Relaxed structures from a DFT study of WOCl4 adsorbed on amorphous Al2O3 with 7.2 OH per nm²

They can include metastable forms and reference structures, such as a clean host or a free molecule. Learned potentials proposed many of the starting structures, and made any amorphous part.

A slab (Al36Cl4H14O62W), relaxed in r2SCAN+rVV10 with the first 52 atoms held:
117
Lattice="10.3634 0 0 -0.0736 10.699 0 0 0 33" pbc="T T F"
H 0.559 4.656 5
H 9.607 0.713 5.199
H 5.632 10.403 5.731
O 0.467 5.129 5.829
O 9.748 10.666 5.761
H 9.216 6.821 6.071
O 5.081 10.394 6.52
H 5.85 3.325 6.611
H 1.074 0.032 6.696
O 8.667 6.339 6.703
O 9.895 2.857 6.856
O 7.309 9.059 6.923
O 7.394 1.112 7.008
O 5.21 2.731 7.013
O 2.407 3.369 7.13
Al 9.449 4.684 7.081
Al 1.776 5.05 7.104
O 2.843 6.349 7.106
Al 8.641 10.293 7.097
O 1.708 0.529 7.281
Al 1.059 2.227 7.485
Al 5.694 1.061 7.626
O 7.882 4.029 7.639
O 9.609 8.793 7.656
Al 5.698 9.097 7.78
Al 8.473 2.212 7.85
Al 8.071 7.673 7.858
O 3.776 9.044 8.201
Al 3.864 3.176 8.336
O 0.419 4.942 8.326
O 9.387 0.712 8.424
Al 3.141 7.388 8.432
O 4.031 1.361 8.509
O 6.329 7.542 8.528
Al 2.936 10.63 8.5
O 5.972 10.427 8.972
Al 6.879 4.149 9.114
O 0.801 2.328 9.245
O 5.134 4.168 9.174
Al 10.305 8.272 9.16
O 1.593 7.613 9.329
O 9.011 7.104 9.36
O 7.605 2.534 9.503
O 2.728 4.054 9.619
Al 0.226 0.58 9.739
O 4.096 6.629 9.674
Al 0.954 4.024 9.782
O 1.936 10.629 9.955
O 7.274 5.504 10.122
Al 5.875 6.843 10.183
O 9.971 9.604 10.252
Al 4.009 4.947 10.604
Al 5.878 10.121 10.64
Al 8.894 5.932 10.704
O 10.066 4.555 10.957
Al 8.012 1.81 11.091
Al 1.992 7.281 11.079
O 9.732 1.306 11.216
O 6.365 8.452 11.193
O 4.382 10.552 11.498
O 6.88 0.547 11.578
O 2.472 5.654 11.561
O 5.234 5.971 11.617
O 0.282 7.434 11.674
Al 2.548 10.397 11.685
O 4.496 3.594 11.799
Al 10.102 9.139 11.902
O 2.75 8.532 12.065
O 7.613 3.102 12.194
O 2.293 1.447 12.279
O 8.623 5.934 12.51
O 0.894 10.235 12.53
Al 0.392 1.221 12.733
Al 3.51 2.537 12.789
Al 6.01 3.345 12.802
Al 9.696 4.359 12.826
Al 7.072 8.52 12.87
Al 5.36 0.229 13.042
O 8.821 8.618 12.956
Al 2.251 5.407 13.293
Al 5.136 6.156 13.319
O 0.173 2.883 13.371
O 5.067 1.91 13.494
Al 9.956 7.056 13.468
O 0.552 5.522 13.557
O 2.593 3.727 13.764
O 6.492 7.157 13.795
O 6.628 9.997 13.792
H 1.666 3.345 13.887
O 6.033 4.729 13.923
O 3.495 6.553 13.873
Al 2.859 8.344 13.942
O 3.899 9.985 13.9
O 9.442 0.824 13.99
Al 7.64 5.65 14.095
O 0.994 8.051 14.184
O 8.624 4.17 14.356
Al 9.194 2.51 14.708
Al 8.038 10.627 14.709
O 8.852 6.759 14.944
H 3.898 10.08 14.87
H 0.858 8.361 15.09
O 7.649 1.582 15.342
H 8.565 7.608 15.352
Cl 2.069 1.137 15.648
O 3.061 8.584 15.687
O 8.397 9.347 15.819
H 7.009 1.862 15.996
O 10.066 2.857 16.254
H 3.052 7.85 16.299
H 9.935 3.803 16.4
H 8.91 9.561 16.602
Cl 2.317 4.172 16.918
W 1.322 2.188 17.611
Cl 10.311 0.346 17.974
O 2.608 1.678 18.571
Cl 0.139 3.35 19.199

A slab (Al36Cl4H14O62W), relaxed in r2SCAN+rVV10 with the first 52 atoms held:
117
Lattice="10.3634 0 0 -0.0736 10.699 0 0 0 33" pbc="T T F"
H 0.559 4.656 5
H 9.607 0.713 5.199
H 5.632 10.403 5.731
O 0.467 5.129 5.829
O 9.748 10.666 5.761
H 9.216 6.821 6.071
O 5.081 10.394 6.52
H 5.85 3.325 6.611
H 1.074 0.032 6.696
O 8.667 6.339 6.703
O 9.895 2.857 6.856
O 7.309 9.059 6.923
O 7.394 1.112 7.008
O 5.21 2.731 7.013
O 2.407 3.369 7.13
Al 9.449 4.684 7.081
Al 1.776 5.05 7.104
O 2.843 6.349 7.106
Al 8.641 10.293 7.097
O 1.708 0.529 7.281
Al 1.059 2.227 7.485
Al 5.694 1.061 7.626
O 7.882 4.029 7.639
O 9.609 8.793 7.656
Al 5.698 9.097 7.78
Al 8.473 2.212 7.85
Al 8.071 7.673 7.858
O 3.776 9.044 8.201
Al 3.864 3.176 8.336
O 0.419 4.942 8.326
O 9.387 0.712 8.424
Al 3.141 7.388 8.432
O 4.031 1.361 8.509
O 6.329 7.542 8.528
Al 2.936 10.63 8.5
O 5.972 10.427 8.972
Al 6.879 4.149 9.114
O 0.801 2.328 9.245
O 5.134 4.168 9.174
Al 10.305 8.272 9.16
O 1.593 7.613 9.329
O 9.011 7.104 9.36
O 7.605 2.534 9.503
O 2.728 4.054 9.619
Al 0.226 0.58 9.739
O 4.096 6.629 9.674
Al 0.954 4.024 9.782
O 1.936 10.629 9.955
O 7.274 5.504 10.122
Al 5.875 6.843 10.183
O 9.971 9.604 10.252
Al 4.009 4.947 10.604
Al 5.878 10.121 10.64
Al 8.893 5.932 10.704
O 10.066 4.555 10.957
Al 8.012 1.81 11.091
Al 1.992 7.281 11.079
O 9.732 1.305 11.216
O 6.366 8.453 11.193
O 4.382 10.553 11.497
O 6.878 0.548 11.579
O 2.473 5.654 11.562
O 5.234 5.971 11.617
O 0.283 7.434 11.674
Al 2.549 10.398 11.685
O 4.496 3.594 11.799
Al 10.103 9.139 11.902
O 2.751 8.533 12.064
O 7.613 3.102 12.194
O 2.294 1.448 12.278
O 8.623 5.934 12.51
O 0.895 10.236 12.53
Al 0.393 1.221 12.733
Al 3.511 2.538 12.79
Al 6.01 3.346 12.802
Al 9.697 4.359 12.826
Al 7.073 8.52 12.87
Al 5.362 0.23 13.04
O 8.822 8.618 12.956
Al 2.252 5.408 13.294
Al 5.136 6.156 13.32
O 0.173 2.883 13.37
O 5.068 1.911 13.493
Al 9.956 7.056 13.467
O 0.552 5.523 13.557
O 2.595 3.728 13.765
O 6.493 7.157 13.795
O 6.629 9.998 13.791
H 1.669 3.347 13.89
O 6.034 4.729 13.923
O 3.496 6.555 13.873
Al 2.859 8.346 13.941
O 3.902 9.986 13.897
O 9.444 0.823 13.992
Al 7.641 5.651 14.095
O 0.995 8.052 14.183
O 8.626 4.17 14.357
Al 9.195 2.51 14.708
Al 8.038 10.627 14.709
O 8.853 6.76 14.944
H 3.9 10.082 14.868
H 0.86 8.36 15.089
O 7.65 1.583 15.34
H 8.564 7.608 15.351
Cl 2.089 1.148 15.643
O 3.058 8.588 15.685
O 8.392 9.347 15.82
H 7.005 1.865 15.989
O 10.071 2.852 16.252
H 3.05 7.855 16.299
H 9.938 3.796 16.404
H 8.909 9.559 16.601
Cl 2.315 4.18 16.922
W 1.332 2.187 17.607
Cl 10.334 0.334 17.96
O 2.619 1.684 18.568
Cl 0.137 3.337 19.195

A slab (Al36Cl4H14O62W), relaxed in r2SCAN+rVV10 with the first 52 atoms held:
117
Lattice="10.3634 0 0 -0.0736 10.699 0 0 0 33" pbc="T T F"
H 0.559 4.656 5
H 9.607 0.713 5.199
H 5.632 10.403 5.731
O 0.467 5.129 5.829
O 9.748 10.666 5.761
H 9.216 6.821 6.071
O 5.081 10.394 6.52
H 5.85 3.325 6.611
H 1.074 0.032 6.696
O 8.667 6.339 6.703
O 9.895 2.857 6.856
O 7.309 9.059 6.923
O 7.394 1.112 7.008
O 5.21 2.731 7.013
O 2.407 3.369 7.13
Al 9.449 4.684 7.081
Al 1.776 5.05 7.104
O 2.843 6.349 7.106
Al 8.641 10.293 7.097
O 1.708 0.529 7.281
Al 1.059 2.227 7.485
Al 5.694 1.061 7.626
O 7.882 4.029 7.639
O 9.609 8.793 7.656
Al 5.698 9.097 7.78
Al 8.473 2.212 7.85
Al 8.071 7.673 7.858
O 3.776 9.044 8.201
Al 3.864 3.176 8.336
O 0.419 4.942 8.326
O 9.387 0.712 8.424
Al 3.141 7.388 8.432
O 4.031 1.361 8.509
O 6.329 7.542 8.528
Al 2.936 10.63 8.5
O 5.972 10.427 8.972
Al 6.879 4.149 9.114
O 0.801 2.328 9.245
O 5.134 4.168 9.174
Al 10.305 8.272 9.16
O 1.593 7.613 9.329
O 9.011 7.104 9.36
O 7.605 2.534 9.503
O 2.728 4.054 9.619
Al 0.226 0.58 9.739
O 4.096 6.629 9.674
Al 0.954 4.024 9.782
O 1.936 10.629 9.955
O 7.274 5.504 10.122
Al 5.875 6.843 10.183
O 9.971 9.604 10.252
Al 4.009 4.947 10.604
Al 5.881 10.114 10.639
Al 8.889 5.929 10.701
O 10.062 4.552 10.954
Al 8.011 1.816 11.092
Al 1.997 7.273 11.084
O 9.74 1.321 11.22
O 6.377 8.45 11.197
O 4.384 10.534 11.501
O 6.876 0.552 11.575
O 2.488 5.658 11.575
O 5.237 5.973 11.617
O 0.291 7.439 11.68
Al 2.548 10.411 11.682
O 4.511 3.571 11.776
Al 10.097 9.133 11.895
O 2.739 8.546 12.063
O 7.619 3.119 12.176
O 2.316 1.424 12.337
O 8.626 5.935 12.508
O 0.877 10.23 12.539
Al 0.389 1.21 12.734
Al 3.497 2.588 12.847
Al 6.009 3.335 12.79
Al 9.694 4.372 12.818
Al 7.08 8.515 12.88
Al 5.38 0.238 13.022
O 8.83 8.614 12.958
O 0.321 2.926 13.33
Al 2.281 5.358 13.319
Al 5.147 6.143 13.318
O 5.072 1.903 13.495
O 0.563 5.525 13.541
Al 9.979 7.056 13.464
H 1.254 3.254 13.662
O 2.645 3.75 13.812
O 6.498 7.152 13.807
O 6.644 10.002 13.785
O 6.056 4.723 13.917
O 3.512 6.582 13.88
Al 2.864 8.344 13.91
O 3.954 9.9 13.928
O 9.39 0.95 13.955
Al 7.655 5.641 14.095
O 1.032 8.048 14.221
O 8.656 4.146 14.329
Al 8.042 10.665 14.697
Al 9.125 2.532 14.904
O 8.872 6.754 14.935
H 4.085 10.079 14.875
H 0.867 8.185 15.167
H 8.588 7.601 15.347
O 7.58 1.567 15.389
O 3.113 8.364 15.772
O 8.472 9.395 15.787
Cl 1.736 0.243 15.961
H 6.995 1.74 16.128
H 3.472 7.518 16.059
O 10.043 2.558 16.342
H 9.063 9.56 16.525
H 0.203 3.311 16.612
Cl 4.714 10.663 17.011
W 2.676 9.609 17.548
Cl 0.715 8.334 17.64
Cl 3.833 7.914 18.588
O 2.361 10.539 18.915

A slab (Al36Cl4H14O62W), relaxed in r2SCAN+rVV10 with the first 52 atoms held:
117
Lattice="10.3634 0 0 -0.0736 10.699 0 0 0 33" pbc="T T F"
H 0.559 4.656 5
H 9.607 0.713 5.199
H 5.632 10.403 5.731
O 0.467 5.129 5.829
O 9.748 10.666 5.761
H 9.216 6.821 6.071
O 5.081 10.394 6.52
H 5.85 3.325 6.611
H 1.074 0.032 6.696
O 8.667 6.339 6.703
O 9.895 2.857 6.856
O 7.309 9.059 6.923
O 7.394 1.112 7.008
O 5.21 2.731 7.013
O 2.407 3.369 7.13
Al 9.449 4.684 7.081
Al 1.776 5.05 7.104
O 2.843 6.349 7.106
Al 8.641 10.293 7.097
O 1.708 0.529 7.281
Al 1.059 2.227 7.485
Al 5.694 1.061 7.626
O 7.882 4.029 7.639
O 9.609 8.793 7.656
Al 5.698 9.097 7.78
Al 8.473 2.212 7.85
Al 8.071 7.673 7.858
O 3.776 9.044 8.201
Al 3.864 3.176 8.336
O 0.419 4.942 8.326
O 9.387 0.712 8.424
Al 3.141 7.388 8.432
O 4.031 1.361 8.509
O 6.329 7.542 8.528
Al 2.936 10.63 8.5
O 5.972 10.427 8.972
Al 6.879 4.149 9.114
O 0.801 2.328 9.245
O 5.134 4.168 9.174
Al 10.305 8.272 9.16
O 1.593 7.613 9.329
O 9.011 7.104 9.36
O 7.605 2.534 9.503
O 2.728 4.054 9.619
Al 0.226 0.58 9.739
O 4.096 6.629 9.674
Al 0.954 4.024 9.782
O 1.936 10.629 9.955
O 7.274 5.504 10.122
Al 5.875 6.843 10.183
O 9.971 9.604 10.252
Al 4.009 4.947 10.604
Al 5.885 10.122 10.638
Al 8.893 5.934 10.709
O 10.068 4.558 10.963
Al 8.02 1.81 11.092
Al 1.985 7.284 11.079
O 9.739 1.305 11.218
O 6.364 8.448 11.187
O 4.379 10.548 11.48
O 6.879 0.554 11.574
O 2.466 5.655 11.553
O 5.233 5.968 11.62
O 0.276 7.44 11.684
Al 2.545 10.397 11.689
O 4.503 3.589 11.783
Al 10.092 9.146 11.905
O 2.752 8.528 12.065
O 2.278 1.461 12.225
O 7.623 3.095 12.213
O 8.619 5.926 12.521
O 0.895 10.23 12.54
Al 0.401 1.214 12.744
Al 3.499 2.534 12.754
Al 6.007 3.345 12.792
Al 9.695 4.37 12.836
Al 7.057 8.509 12.865
Al 5.32 0.233 13.03
O 8.807 8.623 12.958
Al 2.246 5.412 13.282
Al 5.129 6.15 13.324
O 0.144 2.879 13.379
O 5.051 1.917 13.49
Al 9.953 7.067 13.484
O 0.551 5.533 13.564
O 2.582 3.725 13.721
O 6.486 7.148 13.797
O 6.567 9.98 13.77
O 9.384 0.8 13.945
H 1.663 3.341 13.859
O 6.031 4.72 13.925
O 3.485 6.551 13.867
Al 2.852 8.355 13.94
O 3.8 10.072 13.866
Al 7.638 5.648 14.109
O 0.991 8.066 14.212
O 8.631 4.17 14.394
Al 9.146 2.486 14.646
Al 7.973 10.627 14.676
H 3.76 10.211 14.83
O 8.838 6.774 14.948
O 1.74 1.368 15.108
H 0.804 8.495 15.06
O 7.59 1.6 15.294
H 8.522 7.618 15.344
H 6.808 1.927 15.741
O 3.166 8.607 15.656
O 8.26 9.364 15.821
O 10.098 2.41 16.234
H 2.981 7.938 16.314
H 8.841 9.539 16.565
W 1.593 1.659 16.791
Cl 2.38 3.829 16.804
H 9.663 2.748 17.029
Cl 0.654 10.208 17.15
Cl 3.628 0.934 17.511
Cl 0.623 2.143 18.938

A slab (Al36Cl4H14O62W), relaxed in r2SCAN+rVV10 with the first 52 atoms held:
117
Lattice="10.3634 0 0 -0.0736 10.699 0 0 0 33" pbc="T T F"
H 0.559 4.656 5
H 9.607 0.713 5.199
H 5.632 10.403 5.731
O 0.467 5.129 5.829
O 9.748 10.666 5.761
H 9.216 6.821 6.071
O 5.081 10.394 6.52
H 5.85 3.325 6.611
H 1.074 0.032 6.696
O 8.667 6.339 6.703
O 9.895 2.857 6.856
O 7.309 9.059 6.923
O 7.394 1.112 7.008
O 5.21 2.731 7.013
O 2.407 3.369 7.13
Al 9.449 4.684 7.081
Al 1.776 5.05 7.104
O 2.843 6.349 7.106
Al 8.641 10.293 7.097
O 1.708 0.529 7.281
Al 1.059 2.227 7.485
Al 5.694 1.061 7.626
O 7.882 4.029 7.639
O 9.609 8.793 7.656
Al 5.698 9.097 7.78
Al 8.473 2.212 7.85
Al 8.071 7.673 7.858
O 3.776 9.044 8.201
Al 3.864 3.176 8.336
O 0.419 4.942 8.326
O 9.387 0.712 8.424
Al 3.141 7.388 8.432
O 4.031 1.361 8.509
O 6.329 7.542 8.528
Al 2.936 10.63 8.5
O 5.972 10.427 8.972
Al 6.879 4.149 9.114
O 0.801 2.328 9.245
O 5.134 4.168 9.174
Al 10.305 8.272 9.16
O 1.593 7.613 9.329
O 9.011 7.104 9.36
O 7.605 2.534 9.503
O 2.728 4.054 9.619
Al 0.226 0.58 9.739
O 4.096 6.629 9.674
Al 0.954 4.024 9.782
O 1.936 10.629 9.955
O 7.274 5.504 10.122
Al 5.875 6.843 10.183
O 9.971 9.604 10.252
Al 4.009 4.947 10.604
Al 5.902 10.13 10.646
Al 8.889 5.953 10.696
O 10.008 4.564 10.892
Al 8.041 1.813 11.066
Al 1.989 7.267 11.076
O 9.728 1.262 11.23
O 6.393 8.455 11.196
O 4.404 10.513 11.511
O 6.88 0.601 11.566
O 2.458 5.648 11.556
O 5.225 5.98 11.623
O 4.581 3.543 11.735
O 0.265 7.386 11.67
Al 2.562 10.387 11.691
Al 10.106 9.104 11.899
O 2.719 8.535 12.063
O 7.746 3.169 12.166
O 2.37 1.383 12.354
O 8.598 5.898 12.522
O 0.866 10.221 12.554
Al 0.428 1.211 12.733
Al 9.486 4.227 12.7
Al 3.546 2.577 12.815
Al 6.069 3.324 12.769
Al 7.077 8.501 12.884
O 0.373 2.972 12.954
O 8.828 8.592 12.959
Al 5.36 0.223 13.054
H 1.256 3.292 13.335
Al 2.257 5.358 13.295
Al 5.123 6.133 13.329
O 5.123 1.911 13.49
Al 9.962 6.985 13.463
O 0.521 5.429 13.614
O 2.683 3.759 13.726
O 6.484 7.144 13.817
O 6.683 10.016 13.759
O 6.06 4.708 13.899
O 3.486 6.569 13.865
Al 2.849 8.324 13.941
O 3.95 9.935 13.925
O 9.529 1.077 14.114
Al 7.632 5.635 14.117
O 0.982 8.001 14.164
O 8.612 4.101 14.373
Al 8.159 0.02 14.642
H 3.946 10.002 14.899
H 0.475 4.366 14.966
O 8.855 6.726 14.956
Al 9.114 2.573 15.134
H 0.84 8.322 15.065
O 7.48 1.616 15.222
H 8.584 7.576 15.358
O 0.391 3.543 15.54
O 2.977 8.608 15.695
H 6.748 1.776 15.821
O 8.519 9.476 15.768
Cl 2.163 1.269 16.063
H 2.99 7.876 16.311
H 9.003 9.732 16.556
O 2.849 4.189 16.718
W 1.509 3.253 17.105
Cl 9.448 1.937 17.328
Cl 0.337 4.932 18.166
Cl 2.059 2.324 19.11
